Relaxed structures from a DFT study of a Si vacancy near the interface of SiO2 on the polar faces of 4H-SiC

They can include metastable forms and reference structures, such as a clean host or a free molecule. Learned potentials proposed many of the starting structures, and made any amorphous part.

A periodic cell (C182H16O126Si239, charge +2), relaxed in HSE06:
563
Lattice="10.6704 11.089 0 -11.524 11.089 0 -0.8096 0.6209 25.9901" pbc="T T T"
O -1.9 16.787 0.405
C 4.115 4.667 0.536
C 3.67 15.703 0.509
C -7.915 7.621 0.649
C 3.204 7.616 0.639
C 0.996 5.292 0.734
C -4.932 6.855 0.702
C -2.813 9.026 0.7
C 7.561 12.118 0.732
C -6.567 12.735 0.654
C 4.522 12.722 0.663
C 1.906 2.375 0.772
C -1.063 3.035 0.803
C -1.893 6.058 0.803
C 6.365 6.983 0.846
C 0.204 8.276 0.804
C 8.166 8.832 0.847
C -5.783 9.816 0.787
C 5.298 9.836 0.795
C 2.329 10.549 0.763
C -8.778 10.553 0.767
C -0.655 11.185 0.762
C 10.413 11.159 0.809
C -3.547 12.132 0.754
C 1.498 13.441 0.771
C -1.447 14.08 0.813
C -4.42 15.029 0.757
C 6.632 14.966 0.781
C 0.652 16.33 0.76
C -0.281 19.332 0.779
Si 2.77 5.85 1.195
Si 2.399 16.926 1.19
Si -3.231 7.314 1.347
Si -6.204 8.085 1.343
Si -4.055 10.317 1.281
Si 6.995 10.356 1.313
Si -7.873 13.992 1.255
Si 3.227 13.981 1.25
Si -2.698 15.328 1.327
Si 5.336 16.209 1.298
Si -5.721 16.258 1.336
Si 1.472 19.897 1.348
Si 0.625 3.574 1.4
Si -2.34 4.313 1.398
Si -0.21 6.575 1.443
Si 4.86 8.136 1.376
Si 1.907 8.815 1.354
Si -1.102 9.484 1.375
Si -7.05 11.043 1.37
Si 4.025 11.06 1.379
Si -10.056 11.74 1.405
Si 1.046 11.732 1.39
Si -4.904 13.276 1.358
Si 6.181 13.261 1.363
Si 0.242 14.62 1.426
Si -0.557 17.606 1.357
Si -1.571 20.54 1.424
Si -1.866 12.407 1.518
Si 9.221 12.447 1.521
C -4.004 18.754 1.532
C -3.695 18.459 2.979
C 2.756 5.845 3.133
C 2.335 16.929 3.127
C -3.215 7.319 3.229
C -6.212 8.073 3.219
C 4.864 8.087 3.231
C 1.906 8.805 3.236
C -4.056 10.313 3.192
C 7.029 10.336 3.202
C -7.056 11.039 3.242
C 6.176 13.246 3.242
C -4.92 13.253 3.23
C -7.895 13.989 3.17
C 3.204 13.987 3.17
C -2.761 15.493 3.175
C -5.798 16.202 3.198
C 5.309 16.202 3.195
C -0.692 17.645 3.192
C 1.473 19.893 3.223
C 0.628 3.608 3.271
C -2.352 4.358 3.266
C -0.215 6.57 3.292
C -1.093 9.521 3.256
C 4.035 11.041 3.251
C -10.048 11.758 3.272
C 1.048 11.752 3.264
C -1.912 12.475 3.339
C 9.181 12.481 3.345
C 0.21 14.686 3.278
C -1.519 20.621 3.27
Si 2.346 4.126 3.833
Si 4.44 6.345 3.834
Si -4.497 8.571 3.839
Si 6.547 8.625 3.833
Si 1.932 15.212 3.835
Si -4.096 16.712 3.771
Si 4.034 17.434 3.831
Si 1.069 18.16 3.82
Si -1.964 18.911 3.811
Si 0.218 1.899 3.934
Si -0.646 4.845 3.9
Si -3.652 5.597 3.858
Si 1.497 7.073 3.861
Si -1.512 7.803 3.89
Si -7.484 9.306 3.865
Si 3.588 9.323 3.885
Si 0.617 10.024 3.887
Si -2.368 10.744 3.907
Si 8.729 10.766 3.913
Si -5.345 11.518 3.861
Si 5.734 11.542 3.88
Si -8.331 12.269 3.866
Si 2.759 12.273 3.869
Si -0.207 12.974 3.935
Si -3.216 13.729 3.864
Si 7.878 13.73 3.902
Si -6.212 14.474 3.85
Si 4.891 14.483 3.852
Si -1.064 15.927 3.872
Si 0.202 21.121 3.889
C 2.348 4.127 5.735
C -3.652 5.599 5.744
C 4.453 6.348 5.721
C 1.496 7.076 5.748
C -4.504 8.568 5.732
C 6.596 8.566 5.71
C -5.349 11.511 5.746
C -3.221 13.739 5.739
C -6.207 14.475 5.736
C 4.89 14.473 5.744
C 1.922 15.215 5.732
C -1.077 15.941 5.737
C -4.072 16.709 5.671
C 4.028 17.435 5.725
C 1.053 18.16 5.711
C -1.958 18.889 5.701
C 0.204 1.899 5.799
C -0.651 4.851 5.772
C -1.51 7.81 5.767
C -7.49 9.305 5.751
C 3.606 9.31 5.764
C 0.623 10.031 5.774
C -2.371 10.757 5.777
C 8.724 10.759 5.777
C 5.742 11.511 5.758
C -8.336 12.264 5.759
C 2.758 12.265 5.762
C -0.221 12.986 5.796
C 7.872 13.724 5.773
C 0.195 21.119 5.769
Si -2.793 15.464 6.343
Si -5.787 16.208 6.338
Si -0.651 17.669 6.343
Si -3.658 18.419 6.341
Si 0.643 3.632 6.387
Si -2.367 4.365 6.378
Si 2.762 5.845 6.387
Si -0.215 6.581 6.375
Si -3.23 7.33 6.364
Si -6.209 8.069 6.371
Si 4.88 8.069 6.369
Si 1.905 8.8 6.398
Si -1.085 9.532 6.403
Si -4.08 10.279 6.397
Si 7.017 10.287 6.396
Si -7.057 11.028 6.39
Si 4.036 11.032 6.401
Si -10.038 11.76 6.408
Si 1.058 11.757 6.41
Si -1.943 12.489 6.378
Si 9.155 12.491 6.392
Si -4.933 13.232 6.368
Si 6.162 13.233 6.386
Si -7.908 13.984 6.39
Si 3.191 13.984 6.393
Si 0.219 14.718 6.374
Si 5.306 16.204 6.364
Si 2.335 16.936 6.374
Si 1.48 19.886 6.38
Si -1.516 20.618 6.38
C -2.364 4.36 8.248
C -5.37 5.116 8.239
C -0.209 6.585 8.244
C -3.234 7.336 8.234
C -1.949 12.486 8.244
C -4.938 13.219 8.244
C 0.217 14.723 8.244
C -2.795 15.456 8.217
C -5.789 16.207 8.218
C -0.643 17.677 8.215
C -3.661 18.426 8.209
C 0.648 3.63 8.257
C 2.763 5.845 8.275
C -6.209 8.068 8.259
C 4.89 8.069 8.254
C -9.189 8.796 8.264
C 1.908 8.801 8.278
C -1.085 9.539 8.279
C -4.082 10.283 8.281
C 7.013 10.281 8.277
C -7.059 11.023 8.279
C 4.035 11.026 8.287
C -10.042 11.76 8.287
C 1.053 11.763 8.29
C 9.151 12.481 8.255
C 6.155 13.219 8.26
C -7.907 13.977 8.28
C 3.188 13.979 8.282
C 2.331 16.937 8.265
C -1.514 20.62 8.26
Si -1.933 6.118 8.826
Si -1.485 14.2 8.835
Si -4.53 14.951 8.82
Si 6.566 14.951 8.838
Si -2.361 17.208 8.807
Si -1.054 3.108 8.851
Si 1.055 5.348 8.914
Si -4.931 6.835 8.889
Si -7.906 7.569 8.912
Si 3.19 7.569 8.915
Si 0.199 8.303 8.904
Si -2.8 9.049 8.903
Si -5.787 9.786 8.922
Si 5.309 9.788 8.922
Si -8.763 10.523 8.911
Si 2.332 10.526 8.919
Si -11.76 11.266 8.902
Si -0.665 11.27 8.905
Si -3.648 12.01 8.911
Si 7.448 12.01 8.917
Si -6.638 12.742 8.936
Si 4.456 12.746 8.945
Si -9.611 13.492 8.926
Si 1.483 13.495 8.922
Si -7.485 15.7 8.91
Si 3.607 15.702 8.914
Si 0.625 16.441 8.897
Si -5.357 17.923 8.877
Si -0.228 19.391 8.888
Si -3.227 20.137 8.893
C -1.043 3.093 10.706
C -1.933 6.122 10.669
C -1.472 14.186 10.691
C -4.54 14.939 10.667
C 6.556 14.939 10.682
C -2.362 17.212 10.651
C 1.054 5.343 10.816
C -4.931 6.833 10.78
C -7.904 7.569 10.812
C 3.195 7.569 10.814
C 0.195 8.297 10.787
C -2.801 9.047 10.792
C -5.788 9.785 10.821
C 5.309 9.786 10.82
C -8.769 10.524 10.795
C 2.328 10.527 10.801
C -11.765 11.273 10.788
C -0.669 11.278 10.79
C -3.645 12.014 10.815
C 7.451 12.012 10.821
C -9.615 13.499 10.826
C 1.48 13.503 10.821
C -7.483 15.699 10.812
C 3.611 15.701 10.815
C 0.624 16.435 10.802
C -5.357 17.921 10.768
C -0.233 19.385 10.774
C -3.23 20.135 10.783
C -6.643 12.74 10.859
C 4.453 12.742 10.866
Si -2.364 4.356 11.091
Si -2.792 15.446 11.08
Si -5.326 5.095 11.387
Si -0.257 6.562 11.396
Si -3.215 7.301 11.386
Si -9.201 8.799 11.412
Si 1.897 8.801 11.417
Si -1.084 9.545 11.392
Si -4.077 10.282 11.437
Si 7.019 10.282 11.439
Si -10.052 11.764 11.405
Si 1.044 11.768 11.404
Si -1.938 12.518 11.447
Si -4.918 13.256 11.443
Si 0.175 14.715 11.447
Si -5.751 16.183 11.379
Si 2.336 16.935 11.447
Si -0.685 17.652 11.384
Si -3.642 18.389 11.376
Si -1.511 20.631 11.386
Si -1.51 1.425 11.453
Si 0.604 3.621 11.459
Si 2.766 5.844 11.45
Si -6.196 8.062 11.463
Si 4.902 8.061 11.46
Si -7.076 10.999 11.479
Si 4.022 11 11.481
Si 6.178 13.256 11.451
Si -7.922 13.99 11.499
Si 3.173 13.994 11.498
C -2.358 4.338 12.812
C -2.786 15.428 12.801
C -5.281 5.082 13.263
C -0.285 6.531 13.292
C -3.196 7.269 13.277
C -9.221 8.794 13.284
C 1.878 8.796 13.288
C -1.081 9.559 13.257
C -4.079 10.281 13.322
C 7.016 10.281 13.327
C -10.052 11.765 13.261
C 1.048 11.769 13.257
C -5.707 16.17 13.255
C 2.355 16.947 13.348
C -0.714 17.62 13.28
C -3.625 18.357 13.267
C -1.511 20.645 13.252
C -1.517 1.45 13.424
C 0.562 3.623 13.408
C 2.785 5.857 13.351
C -6.18 8.055 13.402
C 4.919 8.054 13.397
C -7.082 10.98 13.401
C 4.019 10.98 13.401
C -1.942 12.543 13.418
C -4.904 13.268 13.37
C 6.193 13.268 13.377
C 0.135 14.717 13.396
C -7.944 14.008 13.46
C 3.154 14.013 13.455
Si -0.904 4.792 13.842
Si -3.46 5.436 13.788
Si -1.501 7.815 13.839
Si -1.332 15.882 13.831
Si -3.887 16.525 13.778
Si -1.93 18.901 13.832
Si -2.743 2.881 13.87
Si -6.545 6.297 13.919
Si 4.555 6.297 13.914
Si 1.421 7.071 13.889
Si -10.483 10.042 13.876
Si 0.617 10.048 13.879
Si -2.369 10.776 13.923
Si 8.727 10.772 13.926
Si -3.17 13.971 13.861
Si 0.991 18.159 13.885
Si 0.22 1.869 13.995
Si 2.244 4.196 14.04
Si -4.433 8.527 13.957
Si 6.663 8.525 13.954
Si -7.546 9.213 14.033
Si 3.554 9.214 14.03
Si -5.357 11.52 13.96
Si 5.738 11.524 13.972
Si -8.37 12.233 13.968
Si 2.732 12.238 13.957
Si -0.204 12.964 13.984
Si -6.176 14.504 13.952
Si 4.92 14.505 13.957
Si 1.815 15.287 14.036
C -2.379 4.405 15.128
C -2.805 15.497 15.117
H 1.262 7.141 15.337
H 0.827 18.227 15.332
O -6.313 6.155 15.546
O 4.797 6.16 15.541
O -1.555 7.945 15.467
O -10.438 10.2 15.519
O 0.67 10.22 15.522
O -1.985 19.024 15.461
O -4.102 8.562 15.584
O 6.993 8.554 15.582
O -7.782 8.936 15.649
O 3.326 8.934 15.645
O -2.361 10.513 15.552
O 8.736 10.502 15.554
O -5.465 11.541 15.574
O 5.619 11.566 15.588
O -8.592 12.106 15.598
O 2.522 12.122 15.585
O -0.002 12.751 15.643
O -6.01 14.718 15.581
O 5.081 14.717 15.586
O 0.41 1.641 15.655
O 1.986 4.485 15.654
O 1.555 15.572 15.651
Si -2.606 9.003 16.12
Si -3.034 20.08 16.119
H -2.396 4.445 16.213
Si -10.016 11.614 16.223
Si 1.099 11.639 16.212
H -2.822 15.538 16.203
Si -6.341 16.001 16.51
Si 4.747 15.998 16.517
H -0.74 1.728 17.12
Si 2.395 5.135 17.09
O 2.435 6.749 17.084
Si -8.031 8.241 17.111
Si 3.063 8.246 17.106
Si -5.306 11.836 17.14
H -1.134 12.867 17.076
Si 1.963 16.219 17.089
O 2.014 17.832 17.08
Si 5.752 11.858 17.159
O -4.083 12.872 17.319
O 6.982 12.878 17.367
O 3.439 15.647 17.399
O -7.649 15.658 17.393
O -4.84 5.276 17.652
O -2.337 8.94 17.687
O -6.642 12.534 17.75
O -5.26 16.359 17.65
O -2.768 20.011 17.686
O -6.576 8.196 17.799
O 4.511 8.192 17.806
O -5.024 10.402 17.848
O -9.925 11.453 17.828
O 1.223 11.505 17.814
O 4.418 12.564 17.774
O 6.032 10.417 17.857
O -1.511 12.646 17.936
O -1.123 1.511 17.978
O 2.063 9.1 18.049
O -9.041 9.073 18.068
O 1.51 4.591 18.332
O 1.063 15.689 18.326
Si -2.925 13.236 18.383
Si 8.151 13.24 18.418
O -2.383 3.769 18.539
Si -5.516 9.071 18.631
Si 5.561 9.077 18.636
O -2.823 14.855 18.555
O -2.146 6.469 18.705
O -2.585 17.558 18.75
Si -2.702 7.978 18.926
Si 1.475 10.326 18.926
Si -3.15 19.069 18.936
O -4.313 8.071 19.033
Si -9.64 10.29 18.951
O -4.76 19.163 19.027
Si -6.982 13.296 19.141
Si -5.224 5.048 19.249
Si 4.102 13.333 19.173
Si -5.672 16.123 19.24
O -8.547 13.677 19.263
O 2.554 13.763 19.364
O -6.062 14.57 19.412
O 5.056 14.585 19.43
Si -2.405 5.074 19.498
Si -2.858 16.153 19.522
Si 1.887 3.703 19.646
H -6.278 5.943 19.721
O 0.071 10.028 19.657
Si 1.409 14.848 19.678
H -6.725 17.022 19.702
O -0.339 21.055 19.749
O -3.356 12.497 19.76
O 7.721 12.556 19.826
O -6.214 9.565 19.988
O 4.873 9.57 20
O -3.882 5.244 20.135
O -8.584 10.645 20.148
O 2.513 10.66 20.148
O -4.342 16.32 20.144
O 0.527 3.017 20.196
O 0.062 14.107 20.194
O -2.03 8.568 20.259
O -6.578 12.254 20.3
O 4.515 12.273 20.315
O -2.515 19.691 20.272
O -1.319 4.857 20.672
Si -7.042 10.759 20.66
Si 4.056 10.775 20.667
O -1.793 15.923 20.715
Si -0.995 9.669 20.811
O 2.463 4.631 20.88
O 1.854 15.85 20.911
Si -1.469 20.758 20.862
Si -0.508 3.605 21.303
O -1.857 10.941 21.322
O 9.242 10.98 21.346
Si -2.872 12.202 21.261
Si 8.248 12.259 21.313
Si -0.989 14.646 21.31
O -2.031 13.507 21.738
O -1.545 2.464 21.763
O 1.105 6.686 21.761
O 0.292 17.694 22.009
O -0.206 9.002 22.068
Si 1.693 5.232 22.174
O -6.606 10.662 22.223
O 4.515 10.677 22.227
O -4.194 11.982 22.191
O -0.829 20.071 22.194
O 6.945 12.002 22.276
Si 1.09 16.304 22.271
O 0.439 4.221 22.497
O -0.081 15.193 22.562
Si 0.249 7.629 22.755
Si -0.417 18.749 22.99
Si -5.492 11.505 23.052
Si 5.635 11.472 23.091
O -1.066 6.79 23.233
O 2.595 5.499 23.508
O 2.059 16.558 23.55
O -1.777 18.114 23.742
O -6.303 12.65 23.833
O 4.836 12.577 23.936
O 1.234 7.907 24.03
O -2.226 4.447 24.13
O 3.721 14.77 24.221
O 0.668 19.046 24.153
O -6.031 5.99 24.305
O -7.175 8.173 24.284
O -4.422 8.244 24.296
O -2.39 10.394 24.345
O 6.156 10.498 24.285
O -4.942 10.649 24.3
O 0.012 11.261 24.34
O -1.766 13.143 24.326
O -7.351 14.807 24.269
O -2.812 15.649 24.312
O -1.332 1.996 24.356
O 4.048 8.24 24.382
O -8.702 10.125 24.354
O 2.412 10.119 24.354
O -11.105 11.217 24.373
O -8.898 12.688 24.394
O 2.216 12.671 24.385
O -4.67 19.185 24.387
Si -1.468 5.87 24.487
O -6.406 17.11 24.464
O -2.825 21.408 24.536
Si 3.257 16.241 24.601
Si -7.819 16.274 24.643
Si -5.782 7.509 24.822
Si -8.653 8.574 24.796
Si 2.499 8.569 24.778
Si -3.784 9.676 24.834
Si -7.432 13.297 24.755
Si 3.672 13.281 24.77
Si -1.96 16.937 24.819
Si 5.413 7.54 24.921
Si 7.303 9.587 24.922
Si -9.593 11.327 24.915
Si 1.512 11.321 24.909
Si -1.457 11.634 24.885
Si 9.639 11.611 24.953
Si -2.277 3.111 25.07
Si -2.73 14.185 25.095
O -0.065 5.657 25.316
O -0.444 16.664 25.349
O -2.516 6.753 25.363
O -4.077 13.231 25.368
O 7.04 13.21 25.362
H 1.012 3.006 25.669
H -4.825 4.489 25.677
H -0.628 8.852 25.7
H -6.618 10.447 25.685
H 4.454 10.47 25.695
H 0.594 14.085 25.669
H -5.265 15.604 25.656
H -1.083 19.991 25.677
